Computed properties of BeAg2IBr3 (Cm)

This crystal was modelled from BeAg2I4 (I-42m; itself a constructed crystal) by replacing 75% of the I by Br in an ordered pattern.

How was it computed?
Structure relaxed by r2SCAN in our DFT code. Also run on that structure: the hybrid HSE06 (VASP). Relaxed separately: PBEsol (our DFT code).

Computing times, on virtual CPUs of a shared AMD EPYC server
Method | k-points | One run
r2SCAN (our DFT code) | 5×5×5 | 85 s on 1 CPU
PBEsol (our DFT code) | 5×5×5 | 50 s on 1 CPU
rSCAN (VASP) | 5×5×5 | not given
HSE06 (VASP) | 3×3×3 | not given
HSE06+BSE (VASP) | 6×6×6 | not given
One run is the wall time to compute the 7-atom cell from scratch, at fixed geometry with those k-points, plus any analysis of its bands, orbitals and charges, which differs between methods. The time of a method with +BSE in its name includes its semilocal bands and screening, but not the run whose gap it borrows.

Spin-orbit coupling is left out of the properties listed below, though the crystal holds I. The formation energy's elemental references include the Br2 molecule and the I2 molecule.

What does the calculation predict?
Property | Method and value
Band gap (eV) | r2SCAN gives 2.95, HSE06 gives 3.70, PBEsol gives 2.34
Formation energy (eV/atom) | r2SCAN gives −0.783, PBEsol gives −0.668
Volume per atom (Å³) | r2SCAN gives 31.06, PBEsol gives 29.53
Mean static permittivity | PBEsol gives 6.5
Bulk modulus (GPa) | PBEsol gives 19

In r2SCAN the gap is nearly direct; the valence edge is mainly I p, Br p and Ag d; the conduction edge is mainly Ag s. M11-L in the program VASP has no result, as it failed a test of convergence. Excitons were added by the Bethe-Salpeter equation (HSE06+BSE, in VASP), on r2SCAN bands moved rigidly to the gap of HSE06. The equation's k-mesh and limited bands can put its refractive index 5% off, or 10% near the absorption edge. HSE06's gap is often 1 to 3 eV too narrow in a wide-gap crystal, and about 1 eV in a thin film, which puts the excitons too low by as much, and an index up to 15% too high. In HSE06+BSE, the mean refractive index at 589 nm is 2.09.

What is known of its stability?
At 0 K, r2SCAN finds a vibration that is very soft or unstable, though PBEsol finds no imaginary vibration at the zone centre.

Where are the atoms?
The crystal is monoclinic (Cm). Its primitive cell in extended XYZ format, in Å:
7
Lattice="-3.3324 3.1243 5.4585 3.1243 -3.3324 5.4585 3.1906 3.1906 -5.5762" pbc="T T T"
Be 2.928 2.928 5.376
Ag 3.146 -0.172 2.688
Ag -0.172 3.146 2.688
Br 1.11 4.922 1.05
Br 1.701 1.701 4.052
Br 4.922 1.11 1.05
I 1.486 1.486 -1.116